Relaxed crystal structures

CaY2Cu15 (P6/mmm), relaxed in r2SCAN:
{"group": "P6/mmm", "cell": {"a": 8.685, "c": 4.019}, "sites": [["Ca", "1a", 0, 0, 0], ["Y", "2c", "1/3", "2/3", 0], ["Cu", "6j", 0.3331, 0, 0], ["Cu", "3g", 0.5, 0, 0.5], ["Cu", "6m", 0.1694, 0.3388, 0.5]]}

YCu3Be2 (P6/mmm), relaxed in r2SCAN:
{"group": "P6/mmm", "cell": {"a": 5.057, "c": 3.595}, "sites": [["Y", "1a", 0, 0, 0], ["Be", "2c", "1/3", "2/3", 0], ["Cu", "3g", 0.5, 0, 0.5]]}

YCu6Si2 (P4/mmm), relaxed in r2SCAN:
{"group": "P4/mmm", "cell": {"a": 4.004, "c": 7.749}, "sites": [["Y", "1a", 0, 0, 0], ["Cu", "4i", 0, 0.5, 0.3093], ["Cu", "1b", 0, 0, 0.5], ["Cu", "1d", 0.5, 0.5, 0.5], ["Si", "2h", 0.5, 0.5, 0.1529]]}

YCu2 (Imma), relaxed in PBEsol:
{"group": "Imma", "cell": {"a": 4.223, "b": 6.737, "c": 7.227}, "sites": [["Y", "4e", 0, 0.25, 0.545], ["Cu", "8h", 0, 0.0536, 0.1646]]}

Y2ScCu15 (P6/mmm), relaxed in r2SCAN:
{"group": "P6/mmm", "cell": {"a": 8.55, "c": 4.051}, "sites": [["Sc", "1a", 0, 0, 0], ["Y", "2c", "1/3", "2/3", 0], ["Cu", "6j", 0.326, 0, 0], ["Cu", "3g", 0.5, 0, 0.5], ["Cu", "6m", 0.165, 0.33, 0.5]]}
